Relaxed point defects in Zr4GaC2 (Cmcm)

Each is one defect in a periodic cell, named by the atoms that it adds and removes. Nearby atoms may have rearranged, and its site needn't be the most stable one. Unless it was free, the lattice is the bulk crystal's, which may come from another functional.

One interstitial H atom (C20Ga10HZr40), relaxed in PBEsol with the lattice free:
71
Lattice="8.4746 -5.6313 0 16.9491 0 0 0 0 11.7864" pbc="T T T"
C 5.095 -1.544 0.708
C 8.491 -1.538 0.711
C 11.872 -1.538 0.711
C 15.267 -1.544 0.708
C 18.656 -1.547 0.712
Zr 6.796 -2.96 1.248
Zr 10.181 -2.979 1.242
Zr 13.567 -2.96 1.248
Zr 16.959 -2.971 1.252
Zr 20.352 -2.971 1.252
Ga 8.478 -4.416 2.943
Ga 11.885 -4.416 2.943
Ga 15.237 -4.385 2.943
Ga 18.656 -4.398 2.943
Ga 22.075 -4.385 2.943
H 10.181 -1.856 2.943
Zr 1.707 -0.88 2.943
Zr 5.098 -0.884 2.943
Zr 15.265 -0.884 2.943
Zr 8.46 -0.845 2.943
Zr 11.903 -0.845 2.943
Zr 6.796 -2.96 4.638
Zr 10.181 -2.979 4.645
Zr 13.567 -2.96 4.638
Zr 16.959 -2.971 4.634
Zr 20.352 -2.971 4.634
C 5.095 -1.544 5.179
C 8.491 -1.538 5.176
C 11.872 -1.538 5.176
C 15.267 -1.544 5.179
C 18.656 -1.547 5.175
Zr 0.013 -0.008 5.89
Zr 3.401 -0.008 5.89
Zr 6.791 -0.008 5.889
Zr 10.181 -0.003 5.898
Zr 13.572 -0.008 5.889
C 6.794 -4.112 6.604
C 10.181 -4.125 6.617
C 13.568 -4.112 6.604
C 16.96 -4.108 6.603
C 20.352 -4.108 6.603
Zr 5.099 -2.685 7.145
Zr 8.489 -2.688 7.145
Zr 11.874 -2.688 7.145
Zr 15.264 -2.685 7.145
Zr 18.656 -2.684 7.142
Zr 10.181 -4.787 8.836
Zr 13.574 -4.78 8.836
Zr 16.959 -4.775 8.836
Zr 20.353 -4.775 8.836
Zr 23.738 -4.78 8.836
Ga 3.405 -1.253 8.836
Ga 6.797 -1.252 8.836
Ga 13.566 -1.252 8.836
Ga 16.958 -1.253 8.836
Ga 10.181 -1.248 8.836
Zr 5.099 -2.685 10.528
Zr 8.489 -2.688 10.528
Zr 11.874 -2.688 10.528
Zr 15.264 -2.685 10.528
Zr 18.656 -2.684 10.531
C 6.794 -4.112 11.069
C 10.181 -4.125 11.056
C 13.568 -4.112 11.069
C 16.96 -4.108 11.07
C 20.352 -4.108 11.07
Zr 0.013 -0.008 11.783
Zr 3.401 -0.008 11.783
Zr 6.791 -0.008 11.784
Zr 10.181 -0.003 11.775
Zr 13.572 -0.008 11.784
